Relaxed point defects in CaAs2O6 (P-31m)

Each is one defect in a periodic cell, named by the atoms that it adds and removes. Nearby atoms may have rearranged, and its site needn't be the most stable one. Unless it was free, the lattice is the bulk crystal's, which may come from another functional.

In in place of one Ca atom (As16Ca7InO48, charge +1), loosely relaxed in r2SCAN:
72
Lattice="-4.8408 -8.3845 0 -9.6816 0 0 0 0 -10.1929" pbc="T T T"
O -5.725 -6.853 -8.767
O -10.564 -1.535 -8.765
O -7.91 -0.003 -8.766
O -10.599 -6.802 -8.708
O -13.009 -5.768 -8.712
O -8.173 -5.784 -8.707
O -10.268 -4.192 -8.708
O -5.427 -4.199 -8.708
O -8.168 -2.622 -8.708
O -3.33 -2.605 -8.707
O -5.757 -1.589 -8.708
O -3.024 -0.002 -8.713
As -12.103 -6.978 -7.692
As -7.268 -6.999 -7.69
As -9.681 -5.593 -7.666
As -4.829 -5.59 -7.691
As -9.67 -2.803 -7.69
As -4.838 -2.798 -7.666
As -7.26 -1.41 -7.692
As -2.424 -1.389 -7.692
O -13.614 -6.818 -6.667
O -6.34 -5.79 -6.69
O -11.18 -2.6 -6.69
O -8.772 -1.574 -6.669
O -6.679 -0.002 -6.691
O -1.81 -0.002 -6.664
O -8.764 -6.812 -6.642
O -11.194 -5.777 -6.642
O -9.083 -4.19 -6.641
O -4.241 -4.201 -6.642
O -6.351 -2.611 -6.642
O -3.921 -1.58 -6.643
Ca -12.1 -4.195 -5.1
Ca -7.258 -4.196 -5.099
Ca -9.679 -0.003 -5.1
Ca -4.838 -0.004 -5.099
O -10.595 -6.812 -3.556
O -8.167 -5.777 -3.555
O -10.278 -4.189 -3.557
O -5.435 -4.2 -3.556
O -3.325 -2.612 -3.556
O -5.755 -1.579 -3.555
O -5.745 -6.816 -3.533
O -13.02 -5.789 -3.505
O -8.179 -2.6 -3.506
O -10.585 -1.573 -3.533
O -7.868 -0.003 -3.533
O -2.997 -0.002 -3.505
As -12.091 -7 -2.508
As -7.254 -6.977 -2.507
As -9.681 -5.592 -2.533
As -4.851 -5.589 -2.507
As -9.691 -2.801 -2.508
As -4.839 -2.797 -2.532
As -7.252 -1.39 -2.507
As -2.414 -1.412 -2.507
O -8.759 -6.8 -1.491
O -11.187 -5.785 -1.49
O -6.352 -5.765 -1.486
O -9.092 -4.192 -1.491
O -4.252 -4.199 -1.49
O -11.192 -2.623 -1.486
O -6.346 -2.606 -1.49
O -3.918 -1.588 -1.49
O -6.655 -0.003 -1.484
O -13.635 -6.853 -1.434
O -8.794 -1.537 -1.432
O -1.768 -0.002 -1.434
Ca -12.099 -4.195 -0.002
Ca -7.26 -4.195 -0.001
In -9.68 -0.002 -0.004
Ca -4.839 -0.002 -0.003

In in place of one Ca atom (As16Ca7InO48, charge -1), loosely relaxed in r2SCAN:
72
Lattice="-4.8408 -8.3845 0 -9.6816 0 0 0 0 -10.1929" pbc="T T T"
O -10.581 -6.807 -8.665
O -5.757 -6.798 -8.655
O -8.172 -5.764 -8.663
O -10.283 -4.201 -8.666
O -5.443 -4.189 -8.663
O -3.335 -2.623 -8.663
O -5.741 -1.579 -8.666
O -0.92 -1.595 -8.658
O -7.837 0.001 -8.657
O -13.002 -5.755 -8.647
O -8.162 -2.63 -8.649
O -3.037 -0.002 -8.648
As -12.094 -6.985 -7.625
As -7.265 -6.988 -7.624
As -9.679 -5.59 -7.639
As -4.839 -5.587 -7.624
As -9.681 -2.802 -7.628
As -4.841 -2.798 -7.638
As -7.253 -1.401 -7.628
As -2.423 -1.401 -7.625
O -13.604 -6.804 -6.594
O -8.774 -6.802 -6.599
O -11.18 -5.77 -6.598
O -6.35 -5.77 -6.58
O -9.082 -4.199 -6.601
O -4.244 -4.188 -6.599
O -11.19 -2.62 -6.583
O -6.344 -2.617 -6.6
O -8.766 -1.583 -6.601
O -3.933 -1.587 -6.6
O -6.656 -0.003 -6.583
O -1.827 -0.003 -6.592
Ca -12.1 -4.195 -5.099
Ca -7.259 -4.196 -5.099
Ca -9.679 -0.003 -5.099
Ca -4.839 -0.002 -5.099
O -10.584 -6.804 -3.599
O -5.751 -6.807 -3.6
O -13.01 -5.769 -3.614
O -8.174 -5.772 -3.596
O -10.276 -4.202 -3.599
O -5.435 -4.191 -3.597
O -8.168 -2.621 -3.618
O -3.338 -2.618 -3.599
O -10.596 -1.587 -3.604
O -5.745 -1.587 -3.599
O -7.85 -0.002 -3.605
O -3.021 -0.001 -3.613
As -12.093 -6.988 -2.573
As -7.261 -6.988 -2.571
As -9.678 -5.592 -2.56
As -4.838 -5.589 -2.571
As -9.68 -2.804 -2.574
As -4.84 -2.799 -2.56
As -7.255 -1.402 -2.575
As -2.424 -1.404 -2.572
O -11.198 -2.634 -1.551
O -13.597 -6.794 -1.541
O -8.775 -6.81 -1.533
O -11.183 -5.767 -1.533
O -6.356 -5.758 -1.547
O -9.075 -4.201 -1.534
O -4.235 -4.19 -1.533
O -6.347 -2.626 -1.535
O -8.762 -1.592 -1.544
O -3.937 -1.583 -1.533
O -6.642 -0.005 -1.549
O -1.839 -0.005 -1.541
Ca -12.1 -4.194 -0.002
Ca -7.259 -4.195 -0.002
In -9.68 -0.002 -0.003
Ca -4.839 -0.002 -0.003

In in place of one Ca atom (As32Ca15InO96, atomic moments summing to 0.9 μB), loosely relaxed in r2SCAN:
144
Lattice="9.6816 8.3845 0 -9.6816 8.3845 0 0 8.3845 10.1929" pbc="T T T"
In 0 0 0
Ca -2.424 4.201 0.001
Ca 2.424 4.201 -0.001
Ca -4.832 8.385 0.002
Ca 0 8.385 0
Ca -2.424 12.568 0.001
Ca 2.424 12.569 -0.001
O 1.516 2.626 1.518
O -0.597 4.2 1.514
O -3.33 5.774 1.521
O 1.507 5.776 1.52
O -5.748 6.802 1.515
O -0.913 6.808 1.521
O 3.926 6.804 1.519
O -7.866 8.385 1.497
O -3.016 8.385 1.522
O 1.824 8.385 1.52
O 6.649 8.384 1.515
O -5.748 9.969 1.515
O -0.913 9.962 1.521
O 3.927 9.965 1.519
O 8.773 9.96 1.496
O -3.33 10.995 1.521
O 1.507 10.993 1.519
O 6.344 10.999 1.513
O -5.437 12.576 1.517
O -0.596 12.57 1.513
O 4.245 12.578 1.517
O 1.516 14.144 1.518
O -3.338 14.155 1.513
O -0.909 15.193 1.496
As 0.006 2.804 2.541
As -7.258 9.791 2.542
As 7.251 9.779 2.539
As 0 11.177 2.55
As 4.838 11.182 2.548
As -4.844 13.972 2.548
As 0.006 13.965 2.541
As 4.843 13.972 2.55
As -2.43 15.374 2.539
As 2.424 15.364 2.542
As 0 5.594 2.55
As -2.42 6.99 2.552
As 2.42 6.989 2.551
As -2.42 9.781 2.553
As 2.42 9.781 2.55
As -4.838 11.182 2.55
O 0.595 4.196 3.58
O -1.508 5.774 3.582
O -3.929 6.804 3.581
O 0.913 6.806 3.583
O -1.825 8.385 3.585
O 3.017 8.385 3.582
O -3.928 9.966 3.582
O 0.912 9.964 3.582
O 5.751 9.967 3.577
O -6.347 10.999 3.579
O -1.508 10.996 3.582
O 3.331 10.997 3.58
O 8.174 10.993 3.561
O -4.243 12.579 3.58
O 0.595 12.574 3.58
O 5.439 12.576 3.58
O -6.351 14.158 3.58
O -1.507 14.161 3.562
O 3.335 14.156 3.579
O -3.931 15.187 3.577
O 0.91 15.19 3.566
O -1.823 16.769 3.566
O 3.014 16.77 3.564
O 0.91 18.349 3.567
Ca -4.841 8.385 5.096
Ca 0 8.385 5.103
Ca 4.841 8.384 5.096
Ca -7.262 12.58 5.098
Ca -2.419 12.581 5.095
Ca 2.419 12.574 5.098
Ca 7.262 12.574 5.095
Ca 0 16.769 5.09
O -0.911 6.805 6.626
O -3.014 8.384 6.629
O 1.823 8.385 6.627
O -0.911 9.964 6.627
O 3.93 9.967 6.616
O -3.335 10.998 6.614
O 1.507 10.993 6.631
O 6.35 10.997 6.613
O -5.439 12.578 6.614
O -0.595 12.58 6.614
O 4.242 12.575 6.613
O -8.175 14.161 6.632
O -3.331 14.157 6.613
O 1.508 14.158 6.612
O 6.346 14.156 6.614
O -5.751 15.187 6.616
O -0.913 15.19 6.611
O 3.928 15.188 6.611
O -3.017 16.769 6.611
O 1.824 16.769 6.608
O -0.913 18.348 6.611
O 3.929 18.35 6.612
O 1.508 19.38 6.611
O -0.595 20.958 6.613
As -4.844 11.182 7.643
As 4.843 11.182 7.645
As -4.838 13.972 7.645
As 0 13.977 7.644
As 4.838 13.972 7.643
As -2.42 15.374 7.643
As 2.42 15.373 7.641
As -2.42 18.165 7.642
As 2.42 18.164 7.641
As 0 19.561 7.643
As -2.424 9.79 7.652
As 2.43 9.779 7.654
As -0.006 11.189 7.652
As -7.251 15.375 7.654
As 7.258 15.363 7.651
As -0.007 22.35 7.652
O 0.908 9.96 8.697
O -1.516 11.01 8.676
O 3.337 10.999 8.68
O -4.245 12.576 8.676
O 0.596 12.584 8.679
O 5.437 12.578 8.675
O -6.344 14.155 8.681
O -1.508 14.161 8.674
O 3.33 14.158 8.672
O -8.773 15.194 8.697
O -3.927 15.189 8.675
O 0.912 15.193 8.672
O 5.748 15.186 8.677
O -6.649 16.77 8.678
O -1.824 16.769 8.674
O 3.016 16.769 8.671
O 7.865 16.769 8.697
O 0.912 18.346 8.672
O -3.927 18.35 8.674
O 5.748 18.353 8.679
O -1.508 19.378 8.673
O 3.33 19.38 8.672
O 0.597 20.955 8.679
O -1.517 22.528 8.676
Ca 4.832 16.769 10.191

F in place of one O atom (As16Ca8FO47, charge -1), loosely relaxed in r2SCAN:
72
Lattice="-4.8408 -8.3845 0 -9.6816 0 0 0 0 -10.1929" pbc="T T T"
Ca -9.626 -8.347 -10.158
Ca -7.243 -4.267 -10.175
Ca -12.076 -4.217 -10.172
F -12.891 -7.883 -8.958
O -5.487 -1.649 -8.837
O -5.744 -6.755 -8.681
O -8.212 -5.868 -8.7
O -5.407 -4.182 -8.691
O -8.227 -2.92 -8.671
O -2.9 -0.044 -8.704
O -10.648 -6.844 -8.597
O -10.337 -4.281 -8.608
O -3.173 -2.684 -8.634
O -10.49 -1.615 -8.62
O -3.286 -5.588 -8.525
As -4.758 -2.757 -7.701
As -7.265 -1.467 -7.742
As -7.239 -7.016 -7.645
As -9.677 -5.648 -7.611
As -4.868 -5.524 -7.621
As -9.64 -2.903 -7.595
As -2.327 -1.433 -7.624
As -12.125 -6.859 -7.511
O -6.24 -2.552 -6.654
O -8.764 -6.906 -6.63
O -4.012 -6.76 -6.591
O -6.406 -5.734 -6.634
O -9.057 -4.318 -6.569
O -4.283 -4.152 -6.568
O -11.17 -2.657 -6.574
O -3.85 -1.554 -6.632
O -1.741 0 -6.62
O -11.639 -8.19 -6.488
O -11.164 -5.706 -6.526
O -8.777 -1.8 -6.489
Ca -4.926 -0.053 -5.151
Ca -2.45 -4.164 -5.091
Ca -7.232 -4.078 -5.148
Ca -9.579 -0.092 -5.143
O -10.588 -6.82 -3.572
O -5.739 -6.833 -3.611
O -12.999 -5.79 -3.572
O -8.169 -5.745 -3.611
O -10.302 -4.187 -3.565
O -5.435 -4.21 -3.579
O -3.353 -2.62 -3.579
O -5.777 -1.611 -3.565
O -0.925 -1.583 -3.573
O -3.045 -0.005 -3.617
O -8.189 -2.612 -3.544
O -7.852 -0.018 -3.542
As -7.268 -6.986 -2.612
As -9.679 -5.587 -2.566
As -4.834 -5.616 -2.565
As -2.448 -1.397 -2.57
As -12.089 -7.005 -2.528
As -9.699 -2.794 -2.526
As -4.855 -2.815 -2.532
As -7.268 -1.411 -2.506
O -6.701 -8.382 -1.556
O -8.757 -6.796 -1.553
O -6.345 -5.801 -1.551
O -13.613 -6.822 -1.516
O -11.179 -5.788 -1.51
O -9.098 -4.198 -1.51
O -4.241 -4.213 -1.522
O -6.365 -2.648 -1.505
O -1.529 -2.6 -1.51
O -8.787 -1.576 -1.488
O -3.947 -1.578 -1.528
O -6.645 -0.017 -1.493
Ca -0.144 -0.006 -0.014

F in place of one O atom (As16Ca8FO47, atomic moments summing to 0.9 μB), loosely relaxed in r2SCAN:
72
Lattice="-4.8408 -8.3845 0 -9.6816 0 0 0 0 -10.1929" pbc="T T T"
Ca -9.655 -8.38 -10.18
F -12.789 -8.068 -8.921
O -5.736 -6.784 -8.683
O -8.177 -5.815 -8.687
O -5.422 -4.185 -8.666
O -8.199 -2.762 -8.667
O -3.253 -2.643 -8.659
O -5.639 -1.621 -8.71
O -2.955 -0.023 -8.689
O -10.615 -6.805 -8.647
O -3.298 -5.664 -8.604
O -10.3 -4.235 -8.637
O -10.539 -1.596 -8.644
As -4.772 -2.793 -7.656
As -7.239 -7.005 -7.647
As -12.088 -6.874 -7.581
As -9.654 -5.611 -7.628
As -4.852 -5.565 -7.636
As -9.67 -2.848 -7.615
As -7.231 -1.51 -7.611
As -2.369 -1.411 -7.633
O -11.558 -8.287 -6.633
O -8.757 -6.854 -6.625
O -3.951 -6.811 -6.631
O -6.361 -5.765 -6.62
O -11.156 -5.738 -6.557
O -9.058 -4.249 -6.591
O -4.24 -4.192 -6.589
O -11.183 -2.64 -6.595
O -6.267 -2.613 -6.575
O -3.881 -1.574 -6.615
O -1.778 -0.002 -6.618
O -8.786 -1.692 -6.533
Ca -7.251 -4.18 -5.085
Ca -2.427 -4.175 -5.071
Ca -9.651 -0.04 -5.098
Ca -4.878 -0.021 -5.111
O -10.595 -6.813 -3.574
O -5.756 -6.82 -3.594
O -13.013 -5.789 -3.575
O -8.181 -5.767 -3.59
O -10.291 -4.193 -3.564
O -5.436 -4.207 -3.574
O -8.182 -2.62 -3.56
O -3.345 -2.622 -3.573
O -5.762 -1.6 -3.57
O -0.922 -1.587 -3.576
O -7.85 -0.014 -3.568
O -3.036 -0.007 -3.6
As -7.273 -6.99 -2.578
As -4.841 -5.609 -2.552
As -2.438 -1.402 -2.561
As -12.1 -7.002 -2.538
As -9.689 -5.593 -2.548
As -9.689 -2.797 -2.535
As -4.851 -2.811 -2.535
As -7.263 -1.41 -2.53
O -13.617 -6.824 -1.518
O -8.77 -6.806 -1.53
O -11.193 -5.786 -1.511
O -6.351 -5.795 -1.531
O -9.097 -4.198 -1.507
O -4.247 -4.209 -1.513
O -6.358 -2.632 -1.508
O -1.516 -2.601 -1.51
O -8.777 -1.578 -1.506
O -3.938 -1.588 -1.519
O -6.656 -0.013 -1.508
O -1.856 -0.003 -1.538
Ca -12.078 -4.195 -0.005
Ca -7.247 -4.229 -0.002
Ca -0.107 -0.01 -0.04

F in place of one O atom (As32Ca16FO95, charge +1), relaxed in r2SCAN:
144
Lattice="9.6816 8.3845 0 -9.6816 8.3845 0 0 8.3845 10.1929" pbc="T T T"
F -7.901 8.388 1.396
O 1.531 2.607 1.524
O -0.583 4.192 1.504
O -3.322 5.784 1.504
O 1.52 5.77 1.516
O -5.769 6.805 1.547
O -0.896 6.805 1.513
O 3.936 6.8 1.508
O -3.002 8.384 1.519
O 1.833 8.385 1.517
O 6.682 8.385 1.495
O -5.769 9.963 1.547
O -0.896 9.965 1.513
O 3.936 9.968 1.509
O 8.785 9.964 1.509
O -3.322 10.985 1.503
O 1.52 11 1.516
O 6.359 10.996 1.511
O -5.43 12.567 1.527
O -0.582 12.579 1.504
O 4.252 12.586 1.528
O -3.322 14.157 1.51
O 1.532 14.165 1.525
O -0.897 15.19 1.509
As -0.014 2.803 2.536
As 0.014 5.59 2.542
As -2.396 6.993 2.545
As 2.431 6.989 2.545
As -2.396 9.777 2.544
As 2.43 9.781 2.545
As 7.264 9.777 2.537
As 0.014 11.18 2.542
As 4.851 11.17 2.545
As -4.831 13.983 2.544
As -0.014 13.968 2.536
As -2.418 15.377 2.536
As -7.225 9.897 2.617
As -4.792 11.198 2.551
As 4.891 13.955 2.552
As 2.458 15.256 2.619
O 2.973 16.769 3.479
O 0.608 4.178 3.567
O -1.497 5.765 3.568
O -3.914 6.804 3.573
O 0.926 6.794 3.581
O -1.806 8.385 3.579
O 3.024 8.385 3.575
O -3.914 9.966 3.572
O 0.926 9.976 3.581
O 5.763 9.955 3.568
O -6.307 11.019 3.633
O -1.498 11.006 3.567
O 3.348 10.995 3.575
O 8.184 10.987 3.572
O -4.212 12.588 3.571
O 0.608 12.592 3.567
O 5.471 12.565 3.572
O 3.376 14.133 3.635
O -6.334 14.159 3.575
O -1.498 14.167 3.572
O -3.92 15.199 3.567
O 0.923 15.212 3.556
O -1.813 16.769 3.561
O 0.922 18.327 3.555
Ca -4.829 8.385 5.1
Ca 0.022 8.385 5.105
Ca 2.412 12.524 5.124
Ca -7.268 12.629 5.123
Ca -2.403 12.586 5.105
Ca 7.279 12.568 5.105
Ca -4.84 16.769 5.106
Ca -0.026 16.769 5.113
O -0.909 6.805 6.611
O -3.017 8.384 6.59
O 1.829 8.384 6.637
O -0.909 9.963 6.611
O 3.927 9.962 6.625
O -3.333 11.001 6.598
O 1.508 10.984 6.629
O 6.349 10.993 6.613
O -5.437 12.584 6.61
O -0.588 12.569 6.614
O 4.244 12.571 6.61
O -8.173 14.169 6.629
O -3.333 14.16 6.614
O 1.508 14.152 6.6
O 6.349 14.152 6.598
O -5.754 15.192 6.626
O -0.912 15.181 6.606
O 3.93 15.187 6.595
O -3.01 16.769 6.611
O 1.829 16.769 6.586
O -0.912 18.357 6.606
O 3.93 18.352 6.594
O 1.508 19.385 6.598
O -0.588 20.968 6.613
As -2.427 9.784 7.623
As -4.842 11.182 7.63
As 4.844 11.18 7.646
As -4.838 13.975 7.647
As 0.004 13.97 7.64
As 4.84 13.972 7.63
As -2.417 15.372 7.643
As 2.421 15.372 7.624
As 7.255 15.369 7.623
As -2.417 18.166 7.642
As 2.422 18.167 7.623
As 0.004 19.568 7.639
As 2.425 9.779 7.665
As 0 11.175 7.651
As -7.257 15.375 7.665
As 0 22.363 7.65
O 0.911 9.964 8.691
O -1.512 10.987 8.672
O 3.338 10.998 8.686
O -4.245 12.574 8.67
O 0.597 12.575 8.676
O 5.437 12.581 8.67
O -6.344 14.157 8.686
O -1.503 14.158 8.671
O 3.334 14.162 8.658
O -8.771 15.19 8.69
O -3.923 15.187 8.678
O 0.917 15.189 8.659
O 5.75 15.19 8.654
O -6.661 16.769 8.701
O -1.819 16.769 8.672
O 3.016 16.77 8.651
O 7.835 16.769 8.654
O 0.918 18.35 8.659
O 5.75 18.349 8.654
O -3.923 18.352 8.678
O -1.503 19.381 8.67
O 3.334 19.378 8.658
O 0.597 20.963 8.676
O -1.512 22.551 8.671
Ca 9.594 16.769 10.134
Ca -2.415 12.576 10.173
Ca 2.434 12.599 10.173
Ca -4.812 16.769 10.186
Ca 0.016 16.769 10.176
Ca 4.838 16.769 10.17
Ca 2.434 20.94 10.173
Ca -2.415 20.962 10.172

F in place of one O atom (As16Ca8FO47, charge +1), loosely relaxed in HSE06:
72
Lattice="-4.8408 -8.3845 0 -9.6816 0 0 0 0 -10.1929" pbc="T T T"
F -12.724 -8.38 -8.778
O -5.737 -6.805 -8.676
O -12.993 -5.784 -8.666
O -8.163 -5.78 -8.679
O -10.262 -4.194 -8.669
O -5.42 -4.187 -8.667
O -8.152 -2.596 -8.664
O -3.318 -2.605 -8.679
O -10.577 -1.576 -8.674
O -2.999 0 -8.67
O -10.608 -6.797 -8.642
O -5.764 -1.585 -8.639
As -7.245 -6.991 -7.65
As -4.844 -5.592 -7.655
As -9.686 -2.792 -7.655
As -12.059 -6.868 -7.576
As -9.636 -5.569 -7.643
As -4.789 -2.813 -7.641
As -7.216 -1.515 -7.574
As -2.405 -1.393 -7.648
O -6.708 0.001 -6.726
O -6.657 -8.383 -6.63
O -13.592 -6.828 -6.643
O -8.753 -6.793 -6.626
O -6.331 -5.779 -6.628
O -11.143 -5.741 -6.567
O -9.049 -4.169 -6.635
O -4.211 -4.215 -6.633
O -11.169 -2.603 -6.625
O -6.299 -2.642 -6.567
O -8.749 -1.557 -6.643
O -3.911 -1.589 -6.622
Ca -9.674 -8.384 -5.072
Ca -0.02 0 -5.063
Ca -7.263 -4.229 -5.049
Ca -2.423 -4.154 -5.05
O -12.7 -8.384 -3.576
O -10.606 -6.803 -3.57
O -5.77 -6.795 -3.577
O -8.193 -5.78 -3.574
O -3.345 -5.776 -3.573
O -10.281 -4.193 -3.57
O -5.441 -4.19 -3.569
O -8.185 -2.607 -3.573
O -3.352 -2.604 -3.574
O -5.765 -1.58 -3.57
O -0.929 -1.588 -3.578
O -3.02 0.001 -3.582
As -7.277 -6.984 -2.557
As -2.437 -1.4 -2.557
As -12.112 -6.988 -2.549
As -9.696 -5.59 -2.545
As -4.85 -5.587 -2.55
As -9.69 -2.795 -2.55
As -4.854 -2.793 -2.545
As -7.271 -1.395 -2.549
O -11.525 -8.383 -1.52
O -8.777 -6.8 -1.526
O -3.939 -6.802 -1.529
O -11.199 -5.778 -1.524
O -6.356 -5.783 -1.527
O -9.102 -4.191 -1.523
O -4.261 -4.191 -1.522
O -6.358 -2.605 -1.523
O -1.515 -2.599 -1.527
O -8.78 -1.58 -1.528
O -3.937 -1.583 -1.526
O -1.854 0.001 -1.536
Ca -4.92 -8.383 -0.076
Ca -9.67 -8.383 -0.025
Ca -12.096 -4.185 -0.037
Ca -7.255 -4.198 -0.036

F in place of one O atom (As16Ca8FO47, atomic moments summing to 0.9 μB), loosely relaxed in HSE06:
72
Lattice="-4.8408 -8.3845 0 -9.6816 0 0 0 0 -10.1929" pbc="T T T"
Ca -4.818 0.001 -10.179
F -12.785 -8.054 -8.92
O -5.738 -6.783 -8.674
O -8.175 -5.815 -8.679
O -5.42 -4.187 -8.657
O -8.2 -2.764 -8.655
O -5.641 -1.63 -8.701
O -2.955 -0.022 -8.682
O -10.611 -6.799 -8.639
O -3.297 -5.66 -8.591
O -10.296 -4.234 -8.624
O -3.252 -2.641 -8.65
O -10.54 -1.596 -8.635
As -4.769 -2.795 -7.658
As -7.24 -7.006 -7.648
As -12.086 -6.876 -7.587
As -9.651 -5.611 -7.627
As -4.851 -5.565 -7.636
As -9.671 -2.845 -7.612
As -7.234 -1.516 -7.613
As -2.369 -1.41 -7.633
O -11.56 -8.29 -6.648
O -8.755 -6.852 -6.631
O -3.946 -6.806 -6.64
O -6.359 -5.769 -6.628
O -11.155 -5.744 -6.565
O -9.065 -4.248 -6.596
O -4.246 -4.19 -6.594
O -11.182 -2.635 -6.6
O -6.267 -2.61 -6.583
O -3.881 -1.577 -6.623
O -1.782 -0.001 -6.625
O -8.781 -1.696 -6.538
Ca -7.254 -4.186 -5.084
Ca -2.425 -4.176 -5.072
Ca -9.653 -0.038 -5.1
Ca -4.874 -0.018 -5.11
O -10.599 -6.81 -3.566
O -5.759 -6.815 -3.587
O -13.016 -5.791 -3.569
O -8.184 -5.77 -3.581
O -10.287 -4.194 -3.557
O -5.434 -4.206 -3.566
O -8.183 -2.618 -3.552
O -3.345 -2.621 -3.568
O -5.764 -1.604 -3.563
O -0.923 -1.591 -3.569
O -7.847 -0.014 -3.563
O -3.031 -0.009 -3.591
As -7.273 -6.991 -2.578
As -4.841 -5.609 -2.553
As -2.437 -1.405 -2.562
As -12.102 -7.002 -2.539
As -9.69 -5.594 -2.547
As -9.69 -2.798 -2.535
As -4.847 -2.811 -2.536
As -7.264 -1.408 -2.531
O -13.617 -6.821 -1.527
O -8.769 -6.805 -1.538
O -11.192 -5.788 -1.519
O -6.351 -5.796 -1.539
O -9.101 -4.199 -1.515
O -4.251 -4.209 -1.521
O -6.355 -2.628 -1.518
O -1.514 -2.599 -1.517
O -8.776 -1.582 -1.514
O -3.936 -1.59 -1.527
O -6.66 -0.012 -1.517
O -1.857 -0.004 -1.547
Ca -12.078 -4.195 -0.003
Ca -7.248 -4.227 -0.002
Ca -0.105 -0.009 -0.04

F in place of one O atom (As16Ca8FO47, charge -1), loosely relaxed in HSE06:
72
Lattice="-4.8408 -8.3845 0 -9.6816 0 0 0 0 -10.1929" pbc="T T T"
Ca -9.631 -8.357 -10.15
Ca -7.243 -4.264 -10.17
Ca -12.075 -4.218 -10.162
F -12.885 -7.874 -8.95
O -5.493 -1.653 -8.833
O -5.746 -6.757 -8.675
O -8.211 -5.87 -8.693
O -5.406 -4.184 -8.678
O -8.227 -2.923 -8.659
O -2.897 -0.044 -8.698
O -10.644 -6.837 -8.59
O -10.333 -4.28 -8.59
O -3.172 -2.684 -8.621
O -10.493 -1.616 -8.611
O -3.285 -5.586 -8.506
As -7.274 -1.472 -7.752
As -4.76 -2.753 -7.707
As -7.238 -7.017 -7.645
As -9.672 -5.652 -7.608
As -4.872 -5.528 -7.621
As -9.642 -2.899 -7.591
As -2.326 -1.43 -7.623
As -12.121 -6.863 -7.515
O -6.249 -2.546 -6.671
O -8.759 -6.905 -6.635
O -4.006 -6.753 -6.6
O -6.405 -5.737 -6.641
O -9.065 -4.318 -6.575
O -4.296 -4.147 -6.578
O -11.169 -2.652 -6.578
O -3.85 -1.558 -6.642
O -1.744 0.001 -6.626
O -11.643 -8.193 -6.501
O -11.162 -5.71 -6.533
O -8.773 -1.798 -6.499
Ca -7.237 -4.082 -5.154
Ca -9.576 -0.09 -5.15
Ca -4.931 -0.047 -5.16
Ca -2.449 -4.165 -5.095
O -10.592 -6.818 -3.562
O -5.742 -6.829 -3.603
O -13.001 -5.79 -3.566
O -8.172 -5.75 -3.601
O -10.298 -4.189 -3.554
O -5.432 -4.209 -3.575
O -3.351 -2.618 -3.572
O -5.777 -1.615 -3.559
O -0.923 -1.586 -3.567
O -3.041 -0.007 -3.608
O -8.19 -2.611 -3.538
O -7.848 -0.017 -3.535
As -7.267 -6.987 -2.611
As -9.68 -5.59 -2.564
As -4.834 -5.615 -2.566
As -2.443 -1.398 -2.571
As -12.093 -7.002 -2.527
As -9.698 -2.793 -2.526
As -4.853 -2.816 -2.533
As -7.268 -1.411 -2.507
O -6.701 -8.382 -1.562
O -8.755 -6.797 -1.558
O -6.344 -5.802 -1.559
O -13.614 -6.818 -1.524
O -11.179 -5.791 -1.516
O -9.102 -4.198 -1.519
O -4.245 -4.213 -1.528
O -6.362 -2.646 -1.516
O -1.526 -2.598 -1.516
O -8.784 -1.579 -1.496
O -3.942 -1.583 -1.539
O -6.649 -0.015 -1.504
Ca -0.136 -0.007 -0.009
